Relaxed crystal structures

RbCr2O4 (P21/m), relaxed in r2SCAN+U:
{"group": "P2_1/m", "cell": {"a": 5.071, "b": 5.85, "c": 6.783, "beta": 103.42}, "sites": [["Rb", "2e", 0.7089, 0.25, 0.5035], ["Cr", "2a", 0, 0, 0], ["Cr", "2e", 0.4973, 0.25, -0.0059], ["O", "4f", 0.3811, 0.0017, 0.1512], ["O", "2e", 0.8772, 0.25, 0.1447], ["O", "2e", 0.1205, 0.25, 0.8502]]}

Rb2Cr3O6 (P-31m), relaxed in r2SCAN+U:
{"group": "P-31m", "cell": {"a": 5.169, "c": 6.493}, "sites": [["Rb", "2d", "1/3", "2/3", 0.5], ["Cr", "1a", 0, 0, 0], ["Cr", "2c", "1/3", "2/3", 0], ["O", "6k", 0.333, 0, 0.1522]]}

Rb2Cr3O6 (P-31m), relaxed in PBE+U:
{"group": "P-31m", "cell": {"a": 5.238, "c": 6.541}, "sites": [["Rb", "2d", "1/3", "2/3", 0.5], ["Cr", "1a", 0, 0, 0], ["Cr", "2c", "1/3", "2/3", 0], ["O", "6k", 0.3326, 0, 0.1521]]}

Cr2O5 (C2/c), relaxed in r2SCAN+U:
{"group": "C2/c", "cell": {"a": 7.444, "b": 7.624, "c": 7.011, "beta": 118.3}, "sites": [["Cr", "4a", 0, 0, 0], ["Cr", "4e", 0, 0.3799, 0.25], ["O", "4e", 0, 0.9561, 0.25], ["O", "8f", 0.0053, 0.2504, 0.4388], ["O", "8f", 0.2031, 0.4938, 0.8486]]}

RbCr3O8 (P-3), relaxed in r2SCAN+U:
{"group": "P-3", "cell": {"a": 5.193, "c": 7.765}, "sites": [["Rb", "1a", 0, 0, 0], ["Cr", "1b", 0, 0, 0.5], ["Cr", "2d", "1/3", "2/3", 0.2849], ["O", "2d", "1/3", "2/3", 0.0787], ["O", "6g", 0.0762, 0.3329, 0.3511]]}
